Relaxed structures: Pb(111) on TiO2-ended BaTiO3(001) (cubic perovskite structure)

The metal film is strained to fit the substrate, and the learned potential PET-MAD placed it. DFT then relaxed the substrate's upper half and the film's two nearest planes, with the rest of the film rigid.

The substrate's slab alone (24 Ba, 72 O and 24 Ti atoms), relaxed in r2SCAN+rVV10:
120
Lattice="3.9824 7.9648 0 -11.9472 7.9648 0 0 0 32.6669" pbc="T T F"
O -1.995 1.987 5.5
Ba -3.976 3.989 5.522
Ba 0.006 3.989 5.522
O -5.978 5.97 5.5
O -1.995 5.97 5.5
O 1.987 5.97 5.5
Ba -11.941 7.972 5.522
Ba -7.959 7.972 5.522
Ba -3.976 7.972 5.522
Ba 0.006 7.972 5.522
O -9.96 9.952 5.5
O -5.978 9.952 5.5
O -1.995 9.952 5.5
Ba -7.959 11.954 5.522
Ba -3.976 11.954 5.522
O -5.978 13.934 5.5
Ti -1.978 2.006 7.386
O -0.008 1.987 7.413
O -1.995 3.974 7.413
O 1.987 3.974 7.413
O -7.972 5.969 7.413
Ti -5.961 5.988 7.386
O -3.99 5.969 7.413
Ti -1.978 5.988 7.386
O -0.008 5.969 7.413
Ti 2.004 5.988 7.386
O -9.96 7.957 7.413
O -5.978 7.957 7.413
O -1.995 7.957 7.413
O 1.987 7.957 7.413
Ti -9.943 9.97 7.386
O -7.972 9.952 7.413
Ti -5.96 9.97 7.386
O -3.99 9.952 7.413
Ti -1.978 9.97 7.386
O -0.008 9.952 7.413
O -5.977 11.939 7.413
O -1.995 11.939 7.413
O -7.972 13.934 7.413
Ti -5.96 13.953 7.386
Ba 0 0 9.457
O -1.991 1.991 9.457
Ba -3.982 3.982 9.457
Ba 0 3.982 9.457
O -5.974 5.974 9.457
O -1.991 5.974 9.457
O 1.991 5.974 9.457
Ba -7.965 7.965 9.457
Ba -3.982 7.965 9.457
Ba 0 7.965 9.457
O -9.956 9.956 9.457
O -5.974 9.956 9.457
O -1.991 9.956 9.457
Ba -7.965 11.947 9.457
Ba -3.982 11.947 9.457
O -5.974 13.938 9.457
Ti -1.923 1.924 11.411
O -0.051 2.018 11.435
O -6.001 4.032 11.435
O -2.019 4.032 11.435
O 1.964 4.032 11.435
Ti -5.906 5.907 11.412
Ti -1.923 5.907 11.412
Ti 2.059 5.906 11.412
O -8.016 6 11.435
O -4.033 6 11.435
O -0.051 6 11.435
O -9.984 8.015 11.435
O -6.001 8.014 11.435
O -2.019 8.014 11.435
O 1.964 8.015 11.435
Ti -9.888 9.889 11.412
Ti -5.906 9.889 11.412
Ti -1.923 9.889 11.412
O -8.016 9.983 11.435
O -4.034 9.982 11.435
O -0.051 9.982 11.435
O -6.001 11.997 11.435
Ti -5.906 13.871 11.412
O -8.016 13.965 11.435
O -2.016 2.015 13.445
O -5.998 5.997 13.443
O -2.016 5.997 13.444
O 1.967 5.998 13.444
O -9.98 9.98 13.443
O -5.998 9.98 13.443
O -2.016 9.98 13.443
O -5.998 13.962 13.443
Ba -3.968 3.967 13.521
Ba 0.015 3.968 13.521
Ba -7.95 7.95 13.52
Ba -3.968 7.949 13.521
Ba 0.015 7.95 13.521
Ba -7.95 11.932 13.521
Ba -3.968 11.932 13.52
Ba -7.95 15.915 13.521
Ti -1.916 1.918 15.319
Ti -5.901 5.898 15.317
Ti -1.918 5.899 15.318
Ti 2.065 5.9 15.318
Ti -9.882 9.882 15.318
Ti -5.9 9.881 15.318
Ti -1.918 9.882 15.318
Ti -5.9 13.864 15.317
O -0.102 2.053 15.443
O -6.038 4.085 15.442
O -2.054 4.083 15.443
O 1.929 4.086 15.443
O -8.068 6.036 15.442
O -4.086 6.035 15.442
O -0.104 6.035 15.443
O -10.018 8.067 15.442
O -6.037 8.067 15.442
O -2.055 8.066 15.442
O 1.929 8.068 15.443
O -8.068 10.018 15.443
O -4.086 10.018 15.443
O -0.106 10.018 15.443
O -6.036 12.05 15.442
O -8.068 14.001 15.443

The strained film alone (48 Pb atoms), relaxed in r2SCAN+rVV10:
48
Lattice="3.9824 7.9648 0 -11.9472 7.9648 0 0 0 32.6669" pbc="T T F"
Pb -0.938 3.441 18.425
Pb -3.907 5.429 18.42
Pb -0.587 6.76 18.422
Pb -6.9 7.435 18.424
Pb 2.73 8.085 18.395
Pb -3.588 8.749 18.427
Pb -9.887 9.419 18.425
Pb -0.255 10.074 18.413
Pb -6.572 10.748 18.43
Pb -3.226 12.072 18.439
Pb -9.555 12.741 18.422
Pb -6.249 14.068 18.424
Pb 0.075 1.663 21.148
Pb -2.913 3.65 21.148
Pb 0.406 4.98 21.144
Pb -5.906 5.639 21.137
Pb -2.586 6.971 21.146
Pb -8.889 7.634 21.145
Pb -5.571 8.959 21.146
Pb -2.256 10.29 21.15
Pb -8.558 10.953 21.149
Pb -5.243 12.281 21.148
Pb -8.225 14.273 21.146
Pb 0.731 8.298 21.15
Pb -1.882 1.917 24.125
Pb 1.437 3.244 24.125
Pb -4.869 3.908 24.125
Pb -1.55 5.236 24.125
Pb -7.855 5.899 24.125
Pb 1.769 6.563 24.125
Pb -4.537 7.227 24.125
Pb -10.842 7.891 24.125
Pb -1.218 8.554 24.125
Pb -7.523 9.218 24.125
Pb -4.205 10.545 24.125
Pb -7.191 12.537 24.125
Pb -0.665 3.466 26.985
Pb -3.652 5.457 26.985
Pb -0.333 6.784 26.985
Pb -6.639 7.448 26.985
Pb 2.986 8.112 26.985
Pb -3.32 8.776 26.985
Pb -9.625 9.439 26.985
Pb -0.001 10.103 26.985
Pb -6.307 10.767 26.985
Pb -2.988 12.094 26.985
Pb -9.293 12.758 26.985
Pb -5.975 14.085 26.985

The substrate's slab alone (24 Ba, 72 O and 24 Ti atoms), relaxed in r2SCAN+rVV10:
120
Lattice="3.9824 7.9648 0 -11.9472 7.9648 0 0 0 32.6669" pbc="T T F"
O -1.995 1.987 5.5
Ba -3.976 3.989 5.522
Ba 0.006 3.989 5.522
O -5.978 5.97 5.5
O -1.995 5.97 5.5
O 1.987 5.97 5.5
Ba -11.941 7.972 5.522
Ba -7.959 7.972 5.522
Ba -3.976 7.972 5.522
Ba 0.006 7.972 5.522
O -9.96 9.952 5.5
O -5.978 9.952 5.5
O -1.995 9.952 5.5
Ba -7.959 11.954 5.522
Ba -3.976 11.954 5.522
O -5.978 13.934 5.5
Ti -1.978 2.006 7.386
O -0.008 1.987 7.413
O -1.995 3.974 7.413
O 1.987 3.974 7.413
O -7.972 5.969 7.413
Ti -5.961 5.988 7.386
O -3.99 5.969 7.413
Ti -1.978 5.988 7.386
O -0.008 5.969 7.413
Ti 2.004 5.988 7.386
O -9.96 7.957 7.413
O -5.978 7.957 7.413
O -1.995 7.957 7.413
O 1.987 7.957 7.413
Ti -9.943 9.97 7.386
O -7.972 9.952 7.413
Ti -5.96 9.97 7.386
O -3.99 9.952 7.413
Ti -1.978 9.97 7.386
O -0.008 9.952 7.413
O -5.977 11.939 7.413
O -1.995 11.939 7.413
O -7.972 13.934 7.413
Ti -5.96 13.953 7.386
Ba 0 0 9.457
O -1.991 1.991 9.457
Ba -3.982 3.982 9.457
Ba 0 3.982 9.457
O -5.974 5.974 9.457
O -1.991 5.974 9.457
O 1.991 5.974 9.457
Ba -7.965 7.965 9.457
Ba -3.982 7.965 9.457
Ba 0 7.965 9.457
O -9.956 9.956 9.457
O -5.974 9.956 9.457
O -1.991 9.956 9.457
Ba -7.965 11.947 9.457
Ba -3.982 11.947 9.457
O -5.974 13.938 9.457
Ti -1.984 1.983 11.405
O -0.005 1.992 11.428
O -5.975 3.987 11.428
O -1.993 3.987 11.428
O 1.989 3.987 11.428
O -7.97 5.975 11.428
Ti -5.966 5.966 11.405
O -3.988 5.975 11.428
Ti -1.984 5.966 11.405
O -0.005 5.975 11.428
Ti 1.998 5.966 11.405
O -9.958 7.97 11.428
O -5.975 7.97 11.428
O -1.993 7.97 11.428
O 1.989 7.97 11.428
Ti -9.949 9.948 11.405
Ti -5.966 9.948 11.405
Ti -1.984 9.948 11.405
O -7.97 9.957 11.428
O -3.988 9.957 11.428
O -0.005 9.957 11.428
O -5.975 11.952 11.428
O -7.97 13.94 11.428
Ti -5.966 13.931 11.405
O -2.004 2.003 13.433
O -5.986 5.985 13.433
O -2.004 5.985 13.433
O 1.979 5.985 13.433
O -9.969 9.968 13.433
O -5.986 9.967 13.433
O -2.004 9.967 13.433
O -5.986 13.95 13.433
Ba -3.972 3.971 13.506
Ba 0.011 3.971 13.506
Ba -7.954 7.953 13.506
Ba -3.972 7.953 13.506
Ba 0.011 7.953 13.506
Ba -7.954 11.936 13.506
Ba -3.972 11.936 13.506
Ba -7.954 15.918 13.506
Ti -1.914 1.913 15.31
Ti -5.896 5.895 15.31
Ti -1.914 5.895 15.31
Ti 2.069 5.895 15.31
Ti -9.879 9.877 15.31
Ti -5.896 9.877 15.31
Ti -1.914 9.877 15.31
Ti -5.896 13.86 15.31
O -0.1 2.05 15.434
O -6.034 4.081 15.434
O -2.051 4.081 15.434
O 1.931 4.081 15.434
O -8.065 6.033 15.434
O -4.082 6.033 15.434
O -0.1 6.033 15.434
O -10.016 8.064 15.434
O -6.034 8.064 15.434
O -2.051 8.064 15.434
O 1.931 8.064 15.434
O -8.065 10.015 15.434
O -4.082 10.015 15.434
O -0.1 10.015 15.434
O -6.034 12.046 15.434
O -8.065 13.998 15.434

The strained film alone (48 Pb atoms), relaxed in r2SCAN+rVV10:
48
Lattice="3.9824 7.9648 0 -11.9472 7.9648 0 0 0 32.6669" pbc="T T F"
Pb -1.942 3.44 17.742
Pb 1.376 4.768 17.742
Pb -4.929 5.432 17.743
Pb -1.61 6.759 17.742
Pb -7.916 7.423 17.743
Pb 1.708 8.087 17.742
Pb -4.597 8.75 17.743
Pb -10.903 9.414 17.743
Pb -1.279 10.078 17.742
Pb -7.584 10.741 17.742
Pb -4.265 12.069 17.742
Pb -7.252 14.06 17.742
Pb -0.904 1.653 20.468
Pb -3.891 3.644 20.468
Pb -0.572 4.971 20.468
Pb -6.877 5.635 20.468
Pb 2.747 6.299 20.468
Pb -3.559 6.963 20.468
Pb -9.864 7.626 20.468
Pb -0.24 8.29 20.468
Pb -6.546 8.954 20.468
Pb -3.227 10.281 20.468
Pb -9.533 10.945 20.468
Pb -6.214 12.272 20.468
Pb -2.738 1.868 23.481
Pb 0.58 3.195 23.481
Pb -5.725 3.859 23.481
Pb -2.406 5.186 23.481
Pb -8.712 5.85 23.481
Pb 0.912 6.514 23.481
Pb -5.393 7.177 23.481
Pb -11.699 7.841 23.481
Pb -2.075 8.505 23.481
Pb -8.38 9.169 23.481
Pb -5.061 10.496 23.481
Pb -8.048 12.487 23.481
Pb -1.522 3.416 26.342
Pb 1.797 4.744 26.342
Pb -4.508 5.408 26.342
Pb -1.19 6.735 26.342
Pb -7.495 7.399 26.342
Pb 2.129 8.062 26.342
Pb -4.176 8.726 26.342
Pb -10.482 9.39 26.342
Pb -0.858 10.054 26.342
Pb -7.163 10.717 26.342
Pb -3.845 12.045 26.342
Pb -6.831 14.036 26.342
